Relaxed structures: Pna21 LiB3O5(100) on I-42d CuInSe2(101)

3 cells of LiB3O5(100) on 3 of CuInSe2(101), with [010] along [11-1]; the film is strained by +2.2% and −3.1% in the plane and −0.1% along its normal. The learned potential PET-MAD placed the film on the substrate, for up to three pairs of terminations. DFT then relaxed up to 6 Å on each side of the interface, with the rest of the substrate held and the rest of the film rigid, and the same atoms of each slab alone.

The interface (B90Cu30In30Li30O150Se60), relaxed in r2SCAN+rVV10:
390
Lattice="-2.893 6.4874 0 -14.4651 -6.4874 0 0 0 64" pbc="T T F"
Se -13.08 -0.687 7.225
Se -7.294 -0.687 7.225
Se -4.401 5.8 7.225
Se -15.65 -3.128 8.393
Se -9.864 -3.128 8.393
Se -6.971 3.359 8.393
In -14.028 1.174 8.601
In -8.242 1.174 8.601
In -2.456 1.174 8.601
In -11.549 -1.331 9.168
In -5.763 -1.331 9.168
In -2.87 5.156 9.168
Se -13.145 -5.708 10.128
Se -10.252 0.78 10.128
Se -4.466 0.78 10.128
Cu -14.609 -3.773 10.45
Cu -8.823 -3.773 10.45
Cu -5.93 2.715 10.45
Se -13.173 -1.92 11.163
Se -7.387 -1.92 11.163
Se -4.494 4.567 11.163
Cu -14.447 0.029 11.792
Cu -8.661 0.029 11.792
Cu -2.875 0.029 11.792
Se -13.031 1.921 12.319
Se -7.245 1.921 12.319
Se -1.458 1.921 12.319
In -11.572 -2.544 13.114
In -5.786 -2.544 13.114
In -2.893 3.944 13.114
Se -15.737 -0.599 13.761
Se -9.951 -0.599 13.761
Se -4.165 -0.599 13.761
In -14.465 -5.142 14.409
In -11.572 1.345 14.409
In -5.786 1.345 14.409
Se -13.019 -3.12 15.212
Se -7.233 -3.12 15.212
Se -4.34 3.368 15.212
Cu -14.465 -1.253 15.703
Cu -8.679 -1.253 15.703
Cu -2.893 -1.253 15.703
Se -13.193 0.691 16.351
Se -7.407 0.691 16.351
Se -1.621 0.691 16.351
Cu -11.572 -3.852 16.998
Cu -8.679 2.635 16.998
Cu -2.893 2.635 16.998
Se -15.912 -1.986 17.489
Se -10.126 -1.986 17.489
Se -7.233 4.502 17.489
In -14.465 -6.451 18.293
In -11.572 0.037 18.293
In -5.786 0.037 18.293
Se -12.844 -4.506 18.94
Se -9.951 1.981 18.94
Se -4.165 1.981 18.94
In -14.465 -2.562 19.587
In -8.679 -2.562 19.587
In -5.786 3.926 19.587
Se -13.019 -0.54 20.391
Se -7.233 -0.54 20.391
Se -1.447 -0.54 20.391
Cu -11.572 -5.16 20.882
Cu -8.679 1.327 20.882
Cu -2.893 1.327 20.882
Se -10.3 -3.216 21.529
Se -7.407 3.271 21.529
Se -1.621 3.271 21.529
Cu -11.572 -1.272 22.177
Cu -5.786 -1.272 22.177
Cu -2.893 5.216 22.177
Se -15.912 0.595 22.668
Se -10.126 0.595 22.668
Se -4.34 0.595 22.668
In -14.465 -3.87 23.472
In -8.679 -3.87 23.472
In -5.786 2.617 23.472
Se -12.844 -1.926 24.119
Se -7.058 -1.926 24.119
Se -4.165 4.561 24.119
In -14.465 0.018 24.766
In -8.679 0.018 24.766
In -2.893 0.018 24.766
Se -10.126 -4.447 25.57
Se -7.233 2.041 25.57
Se -1.447 2.041 25.57
Cu -11.572 -2.58 26.061
Cu -5.786 -2.58 26.061
Cu -2.893 3.907 26.061
Se -16.086 -0.636 26.708
Se -10.3 -0.636 26.708
Se -4.514 -0.636 26.708
Cu -5.74 1.339 27.303
Cu -14.551 -5.24 27.445
Cu -11.604 1.272 27.357
Se -13.077 -3.34 27.775
Se -10.15 3.133 27.797
Se -4.316 3.17 27.879
In -8.652 -1.322 28.633
In -2.818 -1.235 28.605
In -14.592 -1.417 28.697
Se -12.966 0.571 29.216
Se -7.033 0.653 29.203
Se -1.313 0.723 29.505
In -11.617 -3.881 29.847
In -8.675 2.585 29.87
In -3.124 2.555 30.146
Se -4.373 -1.808 30.613
Se -10.065 -1.969 30.737
Se -16.278 -1.679 30.719
Cu -11.268 0.233 30.725
Cu -5.44 0.365 30.894
Cu -14.624 -3.002 31.433
Cu -14.571 -6.12 31.603
Cu -9.015 -3.813 31.787
Se -12.962 -4.389 31.943
Se -9.825 1.578 31.921
Cu -6.234 3.187 32.14
Se -4.37 1.853 32.321
Li -6.622 -2.85 33.324
O -7.705 3.708 33.517
O -9.885 -4.409 33.585
O -0.534 -0.16 33.553
Li -2.383 0.06 33.656
Li -11.612 -3.975 33.998
B -17.022 -0.102 34.535
B -11.876 2.024 34.527
B -6.966 3.919 34.569
O -7.985 -3.46 34.674
O -3.284 -1.397 34.74
O -13.283 -5.481 34.783
O -11.841 1.028 35.533
O -2.388 5.348 35.505
O -6.914 3.016 35.65
B -12.515 -5.325 35.892
B -7.423 -3.193 35.893
B -2.671 -1.096 35.929
O -11.855 -4.159 36.057
O -6.915 -1.987 36.103
O -2.216 0.145 36.103
B -16.043 -1.007 36.579
B -11.074 1.158 36.636
B -6.172 3.245 36.747
O -15.244 0.113 36.794
O -10.28 2.275 36.858
O -5.425 4.402 36.909
O -11.133 -2.111 36.956
O -6.238 0.048 37.033
O -1.497 2.195 36.968
B -11.522 -3.47 37.297
B -6.649 -1.314 37.335
B -1.885 0.84 37.322
O -15.941 -1.976 37.548
B -11.657 -1.076 37.591
O -11.064 0.189 37.61
B -2.033 3.234 37.58
B -6.765 1.066 37.684
O -6.145 2.323 37.758
O -10.372 -4.144 37.987
O -5.525 -2.008 38.038
O -0.72 0.175 38.003
O -12.658 -3.53 38.247
O -7.812 -1.372 38.265
Li -13.885 0.471 38.299
O -3.008 0.784 38.286
O -12.803 -1.162 38.386
O -7.938 0.993 38.432
Li -8.986 2.625 38.352
O -3.143 3.15 38.419
Li -4.153 4.802 38.367
B -13.166 -2.44 38.854
B -8.323 -0.286 38.873
B -3.51 1.877 38.888
B -14.575 -5.667 39.036
B -9.758 -3.504 39.03
B -4.927 -1.354 39.064
O -16.23 0.302 39.452
O -11.417 2.465 39.456
O -6.591 4.615 39.484
Li -15.732 -1.571 39.64
O -15.067 -4.591 39.676
O -10.252 -2.427 39.671
O -5.42 -0.263 39.68
Li -10.897 0.603 39.656
Li -6.034 2.786 39.722
O -14.022 -2.479 39.928
O -9.194 -0.321 39.937
O -4.357 1.848 39.966
B -12.535 -5.411 40.283
B -7.713 -3.249 40.283
B -2.892 -1.087 40.283
O -14.122 0.701 40.286
O -9.301 2.863 40.286
O -4.479 5.026 40.286
B -14.288 -3.772 40.618
B -9.467 -1.61 40.618
B -4.645 0.553 40.618
O -13.013 -4.385 41.016
O -8.191 -2.222 41.016
O -3.369 -0.06 41.016
O -12.047 -0.058 41.1
O -7.225 2.104 41.1
O -2.403 4.267 41.1
B -13.325 0.55 41.494
B -8.503 2.713 41.494
B -3.682 4.875 41.494
O -15.087 -3.628 41.826
O -10.265 -1.466 41.826
B -11.57 -1.088 41.829
O -5.443 0.697 41.826
B -6.748 1.074 41.829
B -1.927 3.237 41.829
O -13.025 1.865 42.118
O -8.203 4.028 42.118
O -3.382 6.19 42.118
Li -11.816 -3.69 42.455
Li -6.995 -1.528 42.455
O -14.083 -0.239 42.466
Li -2.173 0.634 42.455
O -9.262 1.924 42.466
O -4.44 4.086 42.466
O -12.378 -1.861 42.654
O -7.557 0.302 42.654
O -2.735 2.464 42.654
B -13.596 -1.333 43.09
B -8.774 0.83 43.09
B -3.952 2.992 43.09
B -16.963 -0.256 43.163
B -12.141 1.906 43.163
B -7.319 4.069 43.163
O -13.642 -5.485 43.591
O -8.82 -3.322 43.591
O -3.999 -1.16 43.591
Li -14.643 -3.849 43.801
Li -9.821 -1.686 43.801
O -16.494 -1.347 43.806
Li -4.999 0.476 43.801
O -11.672 0.816 43.806
O -6.851 2.978 43.806
O -14.215 -1.968 44.134
O -9.393 0.194 44.134
O -4.571 2.357 44.134
B -12.536 -5.392 44.423
O -11.944 -4.167 44.43
B -7.714 -3.229 44.423
O -7.122 -2.004 44.43
B -2.892 -1.067 44.423
O -2.301 0.158 44.43
B -15.39 -1.31 44.766
B -10.568 0.853 44.766
B -5.747 3.016 44.766
O -11.13 -2.109 45.25
O -14.991 0.052 45.161
O -6.309 0.054 45.25
O -10.169 2.215 45.161
O -1.487 2.216 45.25
O -5.348 4.377 45.161
B -11.531 -3.471 45.639
B -6.71 -1.309 45.639
B -1.888 0.853 45.639
O -15.801 -2.002 45.976
B -11.57 -1.065 45.985
O -10.979 0.16 45.976
B -6.748 1.097 45.985
O -6.158 2.323 45.976
B -1.927 3.26 45.985
O -10.357 -4.128 46.273
O -5.535 -1.966 46.273
O -0.713 0.197 46.273
O -12.635 -3.516 46.599
O -7.813 -1.353 46.599
Li -13.679 0.477 46.606
O -2.992 0.809 46.599
Li -8.857 2.64 46.606
Li -4.036 4.802 46.606
O -12.676 -1.158 46.819
O -7.854 1.004 46.819
O -3.032 3.166 46.819
B -13.101 -2.421 47.239
B -8.279 -0.259 47.239
B -3.458 1.904 47.239
B -14.558 -5.657 47.317
B -9.736 -3.494 47.317
B -4.915 -1.332 47.317
O -16.234 0.302 47.752
O -11.412 2.464 47.752
O -6.591 4.627 47.752
O -15.047 -4.563 47.941
O -10.225 -2.401 47.941
O -5.404 -0.238 47.941
Li -15.671 -1.528 47.95
Li -10.849 0.635 47.95
Li -6.027 2.797 47.95
O -13.985 -2.458 48.285
O -9.163 -0.296 48.285
O -4.341 1.867 48.285
B -12.535 -5.411 48.576
B -7.713 -3.249 48.576
B -2.892 -1.087 48.576
O -14.122 0.701 48.579
O -9.301 2.863 48.579
O -4.479 5.026 48.579
B -14.288 -3.772 48.911
B -9.467 -1.61 48.911
B -4.645 0.553 48.911
O -13.013 -4.385 49.309
O -8.191 -2.222 49.309
O -3.369 -0.06 49.309
O -12.047 -0.058 49.392
O -7.225 2.104 49.392
O -2.403 4.267 49.392
B -13.325 0.55 49.787
B -8.503 2.713 49.787
B -3.682 4.875 49.787
O -15.087 -3.628 50.119
O -10.265 -1.466 50.119
B -11.57 -1.088 50.122
O -5.443 0.697 50.119
B -6.748 1.074 50.122
B -1.927 3.237 50.122
O -13.047 1.84 50.466
O -8.225 4.002 50.466
O -3.404 6.165 50.466
Li -11.849 -3.725 50.742
Li -7.027 -1.563 50.742
O -14.099 -0.268 50.728
Li -2.205 0.6 50.742
O -9.277 1.895 50.728
O -4.456 4.057 50.728
O -12.375 -1.868 50.936
O -7.554 0.295 50.936
O -2.732 2.457 50.936
B -13.606 -1.348 51.357
B -8.784 0.815 51.357
B -3.962 2.977 51.357
B -17.009 -0.292 51.533
B -12.187 1.871 51.533
B -7.365 4.033 51.533
O -13.744 -5.504 51.991
Li -14.772 -3.853 52.046
O -8.922 -3.342 51.991
Li -9.95 -1.69 52.046
O -4.1 -1.179 51.991
Li -5.128 0.472 52.046
O -16.501 -1.378 52.141
O -11.679 0.784 52.141
O -6.857 2.947 52.141
O -14.212 -1.991 52.392
O -9.39 0.171 52.392
O -4.569 2.334 52.392
B -12.605 -5.423 52.785
O -12.017 -4.158 52.755
B -7.783 -3.26 52.785
O -7.195 -1.996 52.755
B -2.961 -1.098 52.785
O -2.374 0.167 52.755
B -15.357 -1.323 53.084
B -10.536 0.839 53.084
B -5.714 3.002 53.084
O -14.975 0.038 53.428
O -10.153 2.2 53.428
O -5.331 4.363 53.428
O -11.259 -2.082 53.526
O -6.438 0.08 53.526
O -1.616 2.243 53.526
B -12.03 -3.219 53.758
B -7.208 -1.057 53.758
B -2.386 1.105 53.758
O -15.658 -2.022 54.312
O -10.836 0.14 54.312
O -6.015 2.303 54.312
B -11.33 -1.088 54.499
B -6.508 1.074 54.499
B -1.686 3.237 54.499
O -12.759 -3.386 54.872
O -7.937 -1.224 54.872
O -3.115 0.938 54.872
O -11.884 -1.347 55.722
O -7.063 0.815 55.722
O -2.241 2.978 55.722
B -12.879 -2.373 55.884
B -8.058 -0.211 55.884
B -3.236 1.952 55.884
Li -15.51 -2.155 56.492
Li -10.689 0.008 56.492
Li -5.867 2.17 56.492
O -13.801 -2.338 56.771
O -8.979 -0.175 56.771
O -4.157 1.987 56.771
